Relaxed structures: amorphous Si95Ca5 oxynitride with 73% N

A learned potential made each cell by melting and quenching, and DFT then relaxed it at 0 K.

A cell of the glass, with its volume free (Ca2N44O16Si40), relaxed in r2SCAN+rVV10:
102
Lattice="10.5463 0 0 0 10.5463 0 0 0 10.5463" pbc="T T T"
N 8.88 0.161 0.033
N 9.916 8.085 0.16
Si 8.448 9.126 0.311
N 4.995 2.478 0.554
Si 6.657 2.987 0.76
O 8.967 5.763 0.825
N 3.514 8.314 0.801
Ca 0.066 1.363 0.856
Si 5.286 5.5 0.901
N 2.371 2.877 1.023
Si 2.156 4.624 1.207
Si 3.184 9.976 1.156
O 5.805 6.999 1.283
N 6.632 4.583 1.401
N 3.617 5.544 1.428
Si 0.42 8.38 1.509
O 1.486 9.751 1.472
O 1.383 7.052 1.695
N 7.64 9.049 1.849
Si 3.014 7.09 1.86
Si 4.966 1.762 2.136
Si 8.063 5.258 2.07
N 4.464 0.073 2.186
N 6.682 2.11 2.298
Si 6.672 7.77 2.443
Si 2.25 2.773 2.739
N 1.394 4.307 2.746
O 9.109 4.216 2.756
N 10.053 8.658 2.93
N 7.775 6.591 3.081
N 9.244 0.928 3.221
O 1.287 1.525 3.251
N 3.804 2.459 3.285
Si 8.493 9.762 3.284
O 3.153 7.333 3.464
Si 7.652 1.607 3.643
Si 10.476 4.684 3.645
N 5.558 8.384 3.624
Si 5.4 10.095 3.654
Si 9.194 7.341 3.802
N 6.981 0.087 3.887
Si 10.473 1.663 4.139
N 10.347 6.224 4.289
Si 4.444 7.486 4.54
N 10.476 3.324 4.707
N 8.432 8.669 4.69
O 5.017 5.984 4.798
Si 4.149 2.055 4.938
Ca 1.403 8.026 4.872
N 4.54 0.349 4.957
N 7.988 2.406 5.167
N 5.36 3.203 5.174
O 2.1 10.305 5.662
Si 5.349 4.774 5.807
N 3.722 8.236 5.818
N 10.48 1.277 5.955
Si 9.434 2.846 5.959
N 2.823 2.381 6.111
Si 3.711 9.87 6.068
Si 6.698 2.832 6.216
Si 8.008 8.788 6.327
Si 1.654 1.149 6.41
N 6.92 4.584 6.522
N 8.465 7.138 6.872
N 9.599 9.317 7.071
N 4.252 4.705 7.158
N 0.955 7.262 7.278
Si 9.967 7.717 7.343
N 6.656 9.325 7.255
N 6.209 1.801 7.353
O 9.169 3.475 7.393
Si 3.012 3.56 7.397
Si 10.125 0.309 7.486
Si 7.574 5.803 7.514
N 4.015 0.002 7.653
N 1.576 4.552 7.686
Si 5.81 0.308 7.829
Si 1.945 6.167 7.933
N 6.106 6.618 7.95
N 1.231 0.62 8.002
O 8.852 1.04 8.123
Si 4.759 5.717 8.452
Si 6.412 8.18 8.586
N 3.318 6.606 8.806
Si 2.672 10.516 8.761
N 8.617 5.431 8.905
N 2.856 2.937 9
Si 9.007 3.697 9.093
O 2.317 8.963 9.07
Si 1.308 3.799 9.269
O 5.019 8.597 9.291
O 6.468 0.272 9.377
Si 7.932 1.035 9.521
Si 3.544 8.076 9.648
N 10.438 3.074 9.699
N 7.677 8.004 9.737
O 5.184 5.061 9.873
N 7.751 2.737 9.969
Si 8.845 6.746 10.102
N 3.102 0.53 10.338
O 1.49 5.077 10.333
Si 3.476 2.216 10.405

A cell of the glass, with its volume free (Ca2N44O16Si40), relaxed in r2SCAN+rVV10:
102
Lattice="10.5048 0 0 0 10.5048 0 0 0 10.5048" pbc="T T T"
N 9.793 3.423 0.036
Si 0.945 3.586 0.005
N 7.088 3.711 0.274
Si 8.643 4.598 0.384
Si 10.475 9.325 0.565
Si 2.814 5.676 0.7
Si 7.637 10.153 0.684
O 1.627 2.269 0.862
Si 5.56 4.256 0.903
O 4.877 8.046 0.869
O 1.45 8.745 1.029
Si 4.934 0.826 1.105
N 1.366 4.831 1.097
Ca 9.778 1.648 1.466
N 4.829 2.609 1.579
N 9.048 9.68 1.647
N 3.44 0.285 1.768
N 6.447 0.281 1.787
N 8.967 5.321 1.876
N 6.136 5.649 1.867
Si 5.014 6.986 2.14
Si 2.319 9.535 2.143
Si 2.219 1.483 2.175
N 3.378 6.343 2.154
Si 0.143 4.938 2.374
N 1.143 0.2 2.69
Si 7.606 5.786 2.811
N 0.682 6.446 3.122
N 10.401 3.527 3.237
Si 8.746 9.035 3.189
Si 4.453 2.514 3.317
Si 6.919 0.734 3.416
O 8.301 1.718 3.403
Si 2.338 6.859 3.397
N 8.329 7.347 3.427
O 2.515 8.503 3.388
N 5.448 7.762 3.499
N 2.762 2.242 3.626
O 4.754 4.027 3.801
Si 10.016 7.165 4.112
N 7.474 9.744 4.065
N 5.503 1.365 4.171
Si 9.579 2.526 4.262
N 7.351 4.831 4.283
N 10.163 8.923 4.271
Si 0.74 10.312 4.329
Si 6.636 8.243 4.452
N 0.171 1.357 4.833
O 2.681 6.279 4.885
Si 5.76 4.376 5
Si 1.889 1.819 5.095
Si 8.618 4.808 5.425
N 9.756 6.145 5.421
N 2.085 0.037 5.462
N 5.285 5.786 5.749
N 9.133 3.256 5.774
Si 5.833 1.446 5.928
O 5.63 3.122 6.086
Si 3.763 6.482 6.064
N 6.864 8.001 6.086
O 4.014 8.105 6.146
N 7.422 1.187 6.212
O 2.377 2.875 6.264
Ca 8.48 9.706 6.483
Si 6.497 6.505 6.729
N 8.015 5.476 6.927
Si 8.414 2.258 7.005
N 4.99 0.257 7.111
Si 9.473 6.474 7.065
Si 1.764 10.3 7.126
Si 4.337 9.084 7.388
N 3.318 5.882 7.627
N 0.336 9.509 7.7
O 9.225 1.112 7.892
N 1.319 1.26 7.917
Si 2.236 2.65 7.921
N 0.494 6.514 7.883
N 8.839 7.809 7.93
O 2.891 9.537 7.98
N 7.998 3.283 8.333
N 6.058 5.804 8.289
Si 7.483 4.901 8.495
Si 1.857 5.659 8.485
Si 10.488 8.07 8.513
O 3.615 2.157 8.603
Si 0.017 0.509 8.662
Si 4.796 1.047 8.657
N 4.839 8.026 8.708
N 1.618 3.957 8.891
Si 4.527 6.195 8.904
O 5.964 2.072 9.019
Si 8.372 7.555 9.624
Si 7.369 2.422 9.682
N 8.322 5.82 9.703
O 2.303 6.512 9.854
N 4.954 0.004 10.042
N 9.955 8.017 10.142
Si 5.437 8.82 10.071
N 7.209 8.771 10.205
N 0.038 0.25 10.262
O 7.973 1.052 10.36
N 4.326 5.137 10.398

A cell of the glass, with its volume free (Ca2N44O16Si40), relaxed in r2SCAN+rVV10:
102
Lattice="10.6061 0 0 0 10.6061 0 0 0 10.6061" pbc="T T T"
O 9.736 3.964 0.132
Si 9.86 5.695 0.122
Si 0.859 8.853 0.171
N 5.987 7.54 0.349
O 7.337 10.162 0.354
O 6.734 2.277 0.606
Si 3.387 3.825 0.695
N 3.799 5.628 0.693
Si 2.111 6.013 0.824
N 0.411 2.147 1.029
N 6.438 4.889 1.086
Si 8.682 9.545 1.061
Si 5.378 6.188 1.248
N 1.845 4.363 1.332
N 1.552 7.577 1.289
N 1.205 10.006 1.402
Si 0.252 3.838 1.612
Si 6.189 3.405 1.736
Si 6.146 8.55 1.712
O 9.405 0.17 1.817
N 10.256 5.612 1.778
Si 0.323 0.767 1.95
N 4.469 3.25 1.976
O 5.271 9.922 1.953
N 7.75 8.821 2.304
Si 1.75 8.795 2.467
N 5.446 7.286 2.66
N 3.166 0.858 2.863
N 10.198 3.48 3.141
O 3.234 8.754 3.055
Si 4.113 10.138 3.071
Si 3.889 2.243 3.157
N 7.016 2.95 3.216
Si 9.858 6.095 3.379
O 9.696 7.707 3.394
N 0.529 1.064 3.667
Si 8.569 3.592 3.654
N 8.391 5.269 3.789
Si 8.445 8.638 3.847
O 1.03 9.07 3.982
Si 5.764 7.301 4.286
Si 0.317 2.582 4.393
O 4.754 10.104 4.573
Si 6.227 2.525 4.713
N 4.513 2.618 4.706
N 2.808 5.837 4.68
N 9.182 10.046 4.694
Si 0.297 10.347 4.685
N 5.86 5.639 4.802
N 7.386 7.691 4.803
N 0.139 5.995 4.933
O 6.91 1.06 5.024
N 1.717 3.322 5.088
Si 7.512 5.955 5.083
N 9.168 2.601 5.192
Si 8.446 0.818 5.429
Si 1.509 5.038 5.382
Si 4.299 5.81 5.451
N 4.586 7.669 5.531
Ca 2.177 7.854 5.475
O 6.803 3.468 5.894
Si 3.38 3.115 5.966
Si 4.672 9.322 5.986
O 0.99 0.159 6.13
Si 8.3 3.694 6.514
N 8.472 5.424 6.461
N 4.016 4.593 6.632
Si 10.072 6.086 6.617
O 6.008 9.86 6.71
N 3.211 9.617 6.941
O 8.768 0.599 6.999
N 0.837 5.14 7.118
Si 2.277 0.452 7.199
N 3.061 2 7.191
N 10.23 7.436 7.772
N 2.835 6.969 7.924
N 8.378 3.147 8.033
Si 8.257 1.509 8.245
Si 3.905 5.472 8.151
Si 6.309 9.777 8.303
Si 3.276 8.632 8.433
N 5.412 6.039 8.64
Si 1.193 7.179 8.576
N 7.358 8.412 8.649
Si 1.273 4.535 8.683
O 1.996 0.669 8.806
N 6.745 0.783 8.783
Si 2.517 2.351 8.911
N 2.919 4.301 8.935
N 4.884 8.903 8.909
N 0.809 2.936 8.983
Si 8.919 7.811 9.098
Si 5.91 7.524 9.274
N 1.735 8.659 9.324
Ca 7.119 4.6 9.466
N 8.991 1.364 9.809
N 8.674 6.292 9.782
N 0.91 5.913 9.856
Si 10.28 2.42 10.131
Si 7.36 1.05 10.381
O 3.334 2.412 10.381
N 9.728 8.784 10.448

A cell of the glass, with its volume free (Ca2N42O17Si39), relaxed in r2SCAN+rVV10:
100
Lattice="10.5969 0 0 0 10.5969 0 0 0 10.5969" pbc="T T T"
O 0.296 3.476 0.137
Si 1.83 3.997 0.07
O 2.949 2.854 0.243
Si 6.619 2.934 0.244
N 5.214 3.899 0.158
Si 9.643 4.561 0.208
N 8.308 3.523 0.488
O 8.854 0.71 0.797
Si 9.857 10.039 0.787
N 2.709 9.13 0.965
Ca 2.885 0.822 1.203
Si 7.699 8.275 1.415
O 9.262 8.649 1.433
Si 8.48 2.112 1.535
Si 4.005 3.933 1.529
N 2.399 4.883 1.475
Si 5.909 6.21 1.49
N 10.204 5.483 1.619
O 5.192 7.91 1.587
N 6.785 2.095 1.7
N 7.573 6.566 1.675
N 0.517 10.433 1.887
N 4.903 0.001 2.087
Si 1.201 5.891 2.329
Si 1.744 9.003 2.323
N 5.117 5.109 2.463
Si 5.601 1.394 2.634
N 4.159 2.497 2.621
Si 8.942 6.046 2.614
N 1.119 7.506 2.58
N 7.142 9.042 2.829
Si 5.427 9.206 2.758
N 9.475 2.074 2.928
Si 10.36 0.563 3.286
N 8.535 4.781 3.697
N 2.203 9.587 3.839
O 1.143 5.464 4.023
N 8.979 7.193 4.017
O 9.477 9.973 4.046
O 6.321 1.298 4.139
Si 9.203 3.257 4.137
Si 8.312 8.823 4.061
Si 5.167 5.145 4.198
Si 3.895 2.53 4.335
N 4.783 8.848 4.308
O 0.77 1.113 4.39
O 3.663 5.688 4.562
N 2.414 3.204 4.805
N 6.303 6.315 4.81
N 5.223 3.568 4.889
Si 8.043 5.95 4.924
Ca 0.815 7.834 4.894
Si 3.447 9.897 4.862
Si 2.316 4.878 4.976
N 3.903 1.044 5.242
Si 6.463 2.436 5.324
N 8.051 2.929 5.333
Si 5.822 7.939 5.285
Si 1.15 2.232 5.477
N 10.432 3.333 5.516
N 7.403 8.73 5.474
Si 9.06 3.712 6.47
N 8.552 5.408 6.508
N 2.961 9.354 6.527
O 2.224 5.183 6.58
N 1.748 1.306 6.845
Si 3.533 1.492 6.931
N 5.482 8.258 6.949
N 6.352 2.098 7.006
Si 7.137 8.751 7.117
O 0.261 9.369 7.171
Si 1.673 10.27 7.294
O 0.076 6.617 7.437
O 3.561 3.014 7.554
Si 4.279 9.235 7.679
N 4.503 0.378 7.917
Si 2.979 4.515 7.867
Si 9.069 6.327 7.9
O 8.796 3.122 7.952
N 8.186 7.796 8.114
Si 6.121 0.875 8.207
Si 7.177 3.023 8.213
N 7.189 10.112 8.151
O 4.31 5.326 8.3
O 6.725 4.536 8.651
Si 0.4 9.025 8.824
Si 0.724 6.138 8.916
N 1.79 10.064 9.016
N 1.84 4.822 9.12
N 4.159 8.616 9.317
Si 8.073 9.13 9.27
N 6.685 1.946 9.443
N 9.684 5.615 9.402
Si 5.386 5.04 9.471
N 1.28 7.655 9.453
N 9.672 9.561 9.718
Si 2.554 8.791 9.984
N 5.551 6.414 10.409
Si 5.361 8.099 10.408
N 6.966 8.798 10.542

A cell of the glass, with its volume free (Ca2N44O16Si40), relaxed in r2SCAN+rVV10:
102
Lattice="10.4889 0 0 0 10.4889 0 0 0 10.4889" pbc="T T T"
N 6.818 2.195 0.05
Si 8.194 3.312 0.113
N 4.212 1.157 0.24
O 6.373 6.005 0.432
Si 3.45 2.668 0.454
Si 3.566 8.188 0.52
N 9.596 2.664 0.812
N 10.063 7.584 0.761
N 1.875 2.266 0.951
Si 5.558 1.745 1.15
N 8.175 4.563 1.458
O 2.271 7.777 1.462
N 4.651 3.155 1.637
N 4.726 8.629 1.601
Si 9.031 8.616 1.736
Si 7.237 5.98 1.806
O 8.592 10.228 1.767
Si 0.755 7.534 1.973
N 7.707 7.647 2.089
O 5.834 0.683 2.321
Si 9.305 3.592 2.424
O 2.752 4.713 2.399
Si 1.466 2.128 2.669
Si 5.01 9.803 2.713
N 0.475 0.776 2.823
N 0.487 3.548 2.787
Si 9.146 0.825 2.909
Ca 3.907 6.628 2.904
N 10.277 8.593 2.879
Si 3.865 3.626 3.069
N 8.358 2.289 3.161
N 1.043 6.429 3.258
Si 1.412 4.788 3.367
N 6.359 6.108 3.38
O 3.619 10.239 3.542
Si 6.973 7.764 3.646
N 2.841 2.424 3.762
Si 0.307 9.856 3.804
N 6.029 9.175 3.98
N 9.062 4.398 4.297
N 4.355 4.527 4.327
N 9.35 0.013 4.465
N 1.495 8.971 4.606
Si 8.098 3.041 4.703
Si 5.798 5.148 4.752
Si 1.206 7.298 4.762
O 8.072 7.67 4.797
O 1.264 4.627 5.035
Si 2.854 9.885 4.96
O 2.757 6.817 5.21
Si 3.418 2.08 5.443
N 6.662 3.753 5.372
Si 10.159 4.972 5.417
N 5.075 1.23 5.517
Si 5.497 9.951 5.462
N 2.265 0.812 5.763
N 10.413 6.718 5.786
N 4.067 9.078 5.845
N 7.936 1.695 5.931
N 5.429 6.502 5.926
Si 8.976 0.271 6.066
Si 8.921 7.551 6.136
Si 6.312 2.254 6.22
Si 3.97 7.416 6.164
O 9.067 9.139 6.611
O 6.564 9.523 6.61
N 3.384 3.231 6.927
N 9.995 4.277 6.981
N 8.036 6.263 7.031
Si 1.573 0.262 7.269
N 10.161 0.949 7.366
Si 6.359 6.441 7.37
N 1.437 9.152 7.387
Ca 1.829 5.391 7.502
O 3.369 7.189 7.654
N 5.983 2.515 7.892
Si 9.948 2.815 7.936
Si 8.861 5.095 8.066
Si 4.783 3.717 8.188
Si 6.534 9.396 8.267
Si 2.523 2.628 8.364
N 5.554 5.266 8.41
N 2.626 0.957 8.462
Si 2.218 8.192 8.472
N 6.19 7.711 8.59
N 7.825 0.127 8.687
Si 9.526 10.357 8.833
N 5.419 0.008 8.87
N 0.88 2.946 8.902
N 8.588 3.546 8.867
Si 6.564 1.326 9.041
N 1.271 6.955 9.075
O 9.581 8.761 9.064
O 9.293 6.054 9.273
Si 3.817 0.136 9.425
N 3.563 3.505 9.425
Si 10.25 7.345 9.599
Si 5.476 6.484 9.684
N 3.112 9.101 9.674
O 10.445 0.608 9.958
O 4.03 6.727 10.367
Si 0.47 2.115 10.466

A cell of the glass, with its volume free (Ca2N44O16Si40), relaxed in r2SCAN+rVV10:
102
Lattice="10.708 0 0 0 10.708 0 0 0 10.708" pbc="T T T"
Si 0.524 9.287 0.004
O 6.962 2.617 0.244
N 9.479 6.294 0.548
Si 9.501 0.672 0.575
Si 1.305 3.315 0.673
O 0.916 7.858 0.737
N 2.042 1.737 0.763
O 4.523 5.952 0.809
Si 4.205 4.355 0.891
O 9.493 2.17 1.096
Si 7.958 5.589 1.056
N 2.547 4.414 1.228
N 0.056 10.358 1.233
Si 5.492 7.095 1.452
N 5.68 10.219 1.576
Si 10.548 7.078 1.715
N 2.962 10.428 1.72
N 8.378 10.618 1.678
Si 6.814 3.005 1.823
N 8.134 4.158 2.04
N 0.388 3.729 2.128
N 5.284 3.754 2.091
N 7.056 6.702 2.074
Si 9.527 3.203 2.328
Si 2.283 1.15 2.399
Si 4.29 9.667 2.397
Si 9.671 9.738 2.409
Si 1.545 4.852 2.548
N 9.453 8.077 2.538
N 4.503 7.938 2.563
Si 6.947 10.704 2.58
N 0.825 6.366 2.924
N 6.466 1.684 2.951
Si 7.909 7.706 3.2
N 3.396 2.107 3.329
Si 5.002 2.676 3.413
N 7.149 9.23 3.609
N 9.259 2.261 3.729
N 1.173 1.48 3.803
O 10.09 10.209 3.9
O 4.254 9.799 4.096
N 2.073 4.622 4.167
Si 10.323 1.04 4.314
Si 4.284 8.071 4.267
Si 2.18 2.824 4.368
Si 1.554 6.321 4.523
N 2.737 7.597 4.731
N 7.898 7.167 4.861
N 5.068 3.146 4.995
O 8.734 4.296 5.176
Si 6.817 8.613 5.222
Si 8.653 2.664 5.268
N 5.362 7.614 5.49
Si 8.028 5.68 5.77
Ca 4.71 0.677 5.92
N 9.558 1.17 5.894
N 0.816 7.06 6.045
N 2.43 2.807 6.057
Si 3.974 3.68 6.128
N 6.677 10.069 6.075
N 7.334 2.127 6.237
Si 2.117 8.156 6.209
O 3.914 5.324 6.344
N 6.57 5.086 6.424
Si 7.897 0.43 6.461
Si 5.277 6.241 6.675
O 0.679 4.738 6.923
O 9.089 6.047 6.935
Si 6.395 3.382 6.984
Si 10.653 6.129 7.209
Si 1.382 3.356 7.331
N 2.866 9.159 7.275
N 4.789 2.871 7.435
O 0.793 10.621 7.44
Si 10.136 0.75 7.726
N 8.757 10.385 7.721
N 0.058 2.395 7.786
N 5.261 6.769 8.271
Si 2.178 10.426 8.269
O 7.077 3.391 8.494
O 2.508 3.707 8.461
O 0.022 6.648 8.746
Si 3.773 2.73 8.825
N 3.057 1.121 8.936
N 7.971 7.594 9.002
Si 8.349 9.326 9.027
Si 10.426 2.589 9.412
Si 6.471 6.849 9.43
Ca 3.564 7.841 9.503
N 9.837 1.03 9.626
Si 9.508 7.184 9.733
N 9.82 8.895 9.849
O 7.092 10.102 9.786
Si 6.404 3.756 9.905
N 1.868 9.817 9.858
N 4.65 3.57 10.083
N 0.379 3.851 10.12
O 4.347 10.091 10.152
N 6.956 5.356 10.345
Si 2.893 0.324 10.654
N 5.757 7.937 10.669
Si 5.817 9.653 10.694
